Pt4CuAg3Bi8 (P-3m1)

Pt4CuAg3Bi8 was built from PtAgBi2 (P-3m1; itself a constructed crystal) by replacing 25% of the Ag by Cu in an ordered pattern.

VASP relaxed the cell in r2SCAN, with PBE PAW potentials (Cu, Ag, Pt, Bi_d), a 500 eV cutoff, Gaussian smearing of 0.1 eV. A copy was also relaxed with PBEsol (VASP) and the machine-learned potential PET-MAD-S 1.6.

Computing times, on virtual CPUs of a shared Intel Xeon server
Method | k-points | One run
r2SCAN (VASP) | 6×4×4 | 4.3 min on 16 CPUs
PBEsol (VASP) | 6×4×4 | 3.4 min on 8 CPUs
PET-MAD-S 1.6 | n/a | under 1 s on 1 CPU
One run is the wall time to compute the 16-atom cell from scratch, at fixed geometry with those k-points, plus any analysis of its bands, orbitals and charges, which differs between methods.

The density of states is a broadened average over interpolated bands, and can be 20% or more from the value at the Fermi level itself.

The crystal is trigonal (P-3m1). Its primitive cell in extended XYZ format, in Å:
16
Lattice="0 0 5.6114 8.8911 0 0 -4.4456 7.6999 0" pbc="T T T"
Cu 0 0 2.806
Ag -2.223 3.85 2.806
Ag 4.446 0 2.806
Ag 2.223 3.85 2.806
Pt 0 0 0
Pt -2.223 3.85 0
Pt 4.446 0 0
Pt 2.223 3.85 0
Bi 0 2.518 1.263
Bi -2.265 6.441 1.263
Bi 4.446 2.567 1.189
Bi 2.265 6.441 1.263
Bi 2.181 1.259 4.348
Bi 0 5.133 4.422
Bi 6.71 1.259 4.348
Bi 4.446 5.182 4.348

At 0 K, PET-MAD-S 1.6 finds no imaginary vibration in a supercell of 32 atoms. Its r2SCAN energy of mixing from PtAgBi2 and PtCuBi2 in the P-3m1 structure is +11 meV/atom.

Formation energy (eV/atom): r2SCAN gives −0.130, PBEsol gives −0.135, PET-MAD-S 1.6 gives −0.128
Volume per atom (Å³): r2SCAN gives 24.01, PBEsol gives 23.35, PET-MAD-S 1.6 gives 24.03
Bulk modulus (GPa): PET-MAD-S 1.6 gives 72
Density of states within 0.4 eV of E_F (states/eV per atom): r2SCAN gives 0.37, PBEsol gives 0.39

It has no band gap in r2SCAN, and the states at the Fermi level are mainly Bi p and Pt d.